Relaxed structures: CaIrP

The outermost plane of Ca on both faces of a (100) film of CaIrP was replaced by Sr, Ba or La. The film has 24 atoms in its cell. They relaxed, at the in-plane lattice that an earlier step gave it.

A (100) film of CaIrP, about 8 Å thick (on the ordered crystal's own axes), relaxed in PBEsol:
24
Lattice="13.206 0 0 0 4.1322 0 0 0 19.2" pbc="T T F"
P 2.114 0 6.204
Ir 1.297 2.066 6.403
Ca 10.269 0 6.567
Ca 6.135 2.066 6.569
P 12.322 2.066 6.615
Ir 4.224 0 6.945
Ir 7.726 0 8.228
P 8.731 2.066 8.272
Ir 11.019 2.066 8.481
Ca 0.165 0 8.566
P 5.541 0 8.742
Ca 3.201 2.066 8.743
Ca 9.804 0 10.457
P 12.144 2.066 10.458
Ca 6.768 2.066 10.634
Ir 4.416 0 10.72
P 2.128 0 10.928
Ir 1.123 2.066 10.972
Ir 10.827 2.066 12.255
P 5.719 0 12.585
Ca 12.738 0 12.631
Ca 3.666 2.066 12.633
Ir 7.9 0 12.798
P 8.717 2.066 12.996

A (100) film of CaIrP, about 8 Å thick (on the ordered crystal's own axes), relaxed in r2SCAN:
24
Lattice="13.206 0 0 0 4.1322 0 0 0 19.2" pbc="T T F"
P 2.118 0 6.174
Ir 1.284 2.066 6.36
Ca 10.263 0 6.521
Ca 6.156 2.066 6.512
P 12.307 2.066 6.599
Ir 4.235 0 6.906
Ir 7.724 0 8.224
P 8.74 2.066 8.276
Ir 11.026 2.066 8.491
Ca 0.153 0 8.554
P 5.535 0 8.718
Ca 3.201 2.066 8.719
Ca 9.804 0 10.481
P 12.138 2.066 10.482
Ca 6.756 2.066 10.646
Ir 4.423 0 10.709
P 2.137 0 10.924
Ir 1.121 2.066 10.976
Ir 10.838 2.066 12.294
P 5.704 0 12.601
Ca 12.759 0 12.688
Ca 3.66 2.066 12.679
Ir 7.887 0 12.84
P 8.721 2.066 13.026

A (100) film of CaIrP, about 8 Å thick (on the ordered crystal's own axes), with Sr for the outermost Ca, spin-polarized, relaxed in PBEsol:
24
Lattice="13.206 0 0 0 4.1322 0 0 0 19.7894" pbc="T T F"
P 2.114 0 6.488
Sr 10.193 0 6.564
Sr 6.172 2.066 6.583
Ir 1.297 2.066 6.687
P 12.334 2.066 6.924
Ir 4.211 0 7.24
Ir 7.727 0 8.565
P 8.748 2.066 8.601
Ir 11.035 2.066 8.779
Ca 0.156 0 8.862
P 5.542 0 9.031
Ca 3.215 2.066 9.037
Ca 9.818 0 10.753
P 12.145 2.066 10.759
Ca 6.758 2.066 10.927
Ir 4.432 0 11.01
P 2.145 0 11.188
Ir 1.124 2.066 11.225
Ir 10.814 2.066 12.549
P 5.731 0 12.866
Ir 7.9 0 13.103
Sr 12.775 0 13.207
Sr 3.59 2.066 13.226
P 8.717 2.066 13.302

A (100) film of CaIrP, about 8 Å thick (on the ordered crystal's own axes), with Ba for the outermost Ca, spin-polarized, relaxed in PBEsol:
24
Lattice="13.206 0 0 0 4.1322 0 0 0 19.7894" pbc="T T F"
Ba 10.168 0 6.291
Ba 6.086 2.066 6.364
P 2.149 0 6.492
Ir 1.347 2.066 6.697
P 12.381 2.066 6.9
Ir 4.229 0 7.284
P 8.73 2.066 8.538
Ir 7.701 0 8.574
Ir 11.025 2.066 8.709
Ca 0.167 0 8.851
P 5.538 0 9.107
Ca 3.222 2.066 9.114
Ca 9.825 0 10.675
P 12.141 2.066 10.682
Ca 6.77 2.066 10.939
Ir 4.422 0 11.08
Ir 1.098 2.066 11.216
P 2.127 0 11.251
Ir 10.832 2.066 12.505
P 5.778 0 12.89
Ir 7.95 0 13.092
P 8.752 2.066 13.297
Ba 12.689 0 13.426
Ba 3.565 2.066 13.498

A (100) film of CaIrP, about 8 Å thick (on the ordered crystal's own axes), with Ba for the outermost Ca, spin-polarized, relaxed in r2SCAN (doubtful):
24
Lattice="13.206 0 0 0 4.1322 0 0 0 19.7894" pbc="T T F"
Ba 10.163 0 6.157
Ba 6.075 2.066 6.252
P 2.16 0 6.463
Ir 1.335 2.066 6.648
P 12.378 2.066 6.902
Ir 4.234 0 7.275
P 8.734 2.066 8.518
Ir 7.702 0 8.575
Ir 11.031 2.066 8.712
Ca 0.16 0 8.844
P 5.544 0 9.099
Ca 3.227 2.066 9.102
Ca 9.83 0 10.687
P 12.147 2.066 10.691
Ca 6.763 2.066 10.945
Ir 4.428 0 11.078
Ir 1.099 2.066 11.215
P 2.131 0 11.272
Ir 10.837 2.066 12.515
P 5.775 0 12.888
Ir 7.938 0 13.141
P 8.763 2.066 13.326
Ba 12.678 0 13.538
Ba 3.56 2.066 13.632

A (100) film of CaIrP, about 8 Å thick (on the ordered crystal's own axes), with La for the outermost Ca, relaxed in PBEsol:
24
Lattice="13.206 0 0 0 4.1322 0 0 0 19.7894" pbc="T T F"
P 2.134 0 6.363
La 10.258 0 6.686
Ir 1.428 2.066 6.737
P 12.434 2.066 6.801
La 5.972 2.066 6.876
Ir 4.157 0 7.313
Ir 7.692 0 8.412
P 8.718 2.066 8.388
Ir 10.997 2.066 8.627
Ca 0.232 0 8.847
P 5.525 0 9.178
Ca 3.197 2.066 9.245
Ca 9.8 0 10.544
P 12.128 2.066 10.612
Ca 6.835 2.066 10.942
Ir 4.394 0 11.162
P 2.115 0 11.402
Ir 1.089 2.066 11.378
Ir 10.76 2.066 12.476
La 12.575 0 12.914
P 5.831 0 12.988
Ir 8.031 0 13.053
La 3.655 2.066 13.104
P 8.737 2.066 13.427

A (100) film of CaIrP, about 8 Å thick (on the ordered crystal's own axes), with La for the outermost Ca, relaxed in r2SCAN:
24
Lattice="13.206 0 0 0 4.1322 0 0 0 19.7894" pbc="T T F"
P 2.156 0 6.351
La 10.244 0 6.615
Ir 1.428 2.066 6.691
La 5.98 2.066 6.79
P 12.43 2.066 6.763
Ir 4.183 0 7.292
Ir 7.681 0 8.429
P 8.713 2.066 8.389
Ir 10.995 2.066 8.604
Ca 0.216 0 8.816
P 5.517 0 9.188
Ca 3.2 2.066 9.243
Ca 9.803 0 10.547
P 12.12 2.066 10.602
Ca 6.819 2.066 10.973
Ir 4.392 0 11.185
P 2.11 0 11.401
Ir 1.078 2.066 11.361
Ir 10.786 2.066 12.497
P 5.827 0 13.026
La 12.583 0 12.999
Ir 8.031 0 13.098
La 3.641 2.066 13.175
P 8.759 2.066 13.439
